Relaxed crystal structures

Ba2BiTaO6 (C2/m), relaxed in r2SCANh:
{"group": "C2/m", "cell": {"a": 10.443, "b": 6.033, "c": 6.095, "beta": 125.3}, "sites": [["Ba", "4i", 0.2489, 0, 0.7444], ["Bi", "2a", 0, 0, 0], ["Ta", "2d", 0, 0.5, 0.5], ["O", "4i", 0.2711, 0, 0.2084], ["O", "8j", 0.0339, 0.2678, 0.3064]]}

Ba2LaBiO6 (C2/m), relaxed in r2SCANh:
{"group": "C2/m", "cell": {"a": 10.686, "b": 6.186, "c": 6.252, "beta": 125.11}, "sites": [["Ba", "4i", 0.2474, 0, 0.7393], ["La", "2a", 0, 0, 0], ["Bi", "2d", 0, 0.5, 0.5], ["O", "4i", 0.2667, 0, 0.1903], ["O", "8j", 0.0424, 0.262, 0.3101]]}

Ba2YBiO6 (C2/m), relaxed in r2SCANh:
{"group": "C2/m", "cell": {"a": 10.478, "b": 6.05, "c": 6.083, "beta": 125.38}, "sites": [["Ba", "4i", 0.2494, 0, 0.7469], ["Y", "2a", 0, 0, 0], ["Bi", "2d", 0, 0.5, 0.5], ["O", "4i", 0.2583, 0, 0.2076], ["O", "8j", 0.0267, 0.2572, 0.2856]]}

Ra2LaBiO6 (C2/m), relaxed in r2SCANh:
{"group": "C2/m", "cell": {"a": 10.846, "b": 6.26, "c": 6.301, "beta": 125.32}, "sites": [["Ra", "4i", 0.2489, 0, 0.7466], ["La", "2a", 0, 0, 0], ["Bi", "2d", 0, 0.5, 0.5], ["O", "4i", 0.2652, 0, 0.2173], ["O", "8j", 0.0253, 0.2634, 0.2913]]}

Ra2LaBiO6 (C2/m), relaxed in PBEsol:
{"group": "C2/m", "cell": {"a": 10.796, "b": 6.233, "c": 6.289, "beta": 125.28}, "sites": [["Ra", "4i", 0.2485, 0, 0.7445], ["La", "2a", 0, 0, 0], ["Bi", "2d", 0, 0.5, 0.5], ["O", "4i", 0.2633, 0, 0.2066], ["O", "8j", 0.0307, 0.2608, 0.2951]]}

Ra2AcBiO6 (C2/m), relaxed in r2SCANh:
{"group": "C2/m", "cell": {"a": 10.943, "b": 6.324, "c": 6.397, "beta": 125.14}, "sites": [["Ra", "4i", 0.2475, 0, 0.7415], ["Ac", "2a", 0, 0, 0], ["Bi", "2d", 0, 0.5, 0.5], ["O", "4i", 0.2698, 0, 0.2047], ["O", "8j", 0.036, 0.2656, 0.3071]]}

Ra2LaBiO6 (R3), relaxed in r2SCANh:
{"group": "R3", "cell": {"a": 6.519, "c": 15.14}, "sites": [["Ra", "3a", 0, 0, 0], ["Bi", "3a", 0, 0, 0.5018], ["La", "3a", 0, 0, 0.2839], ["Ra", "3a", 0, 0, 0.742], ["O", "9b", 0.2953, 0.4024, 0.0782], ["O", "9b", 0.6583, 0.599, 0.9131]]}

Ra2LaBiO6 (P-3m1), relaxed in r2SCANh:
{"group": "P-3m1", "cell": {"a": 6.271, "c": 6.173}, "sites": [["La", "1a", 0, 0, 0], ["Bi", "1b", 0, 0, 0.5], ["Ra", "2d", "1/3", "2/3", 0.6173], ["O", "6i", 0.1539, 0.8461, 0.2937]]}
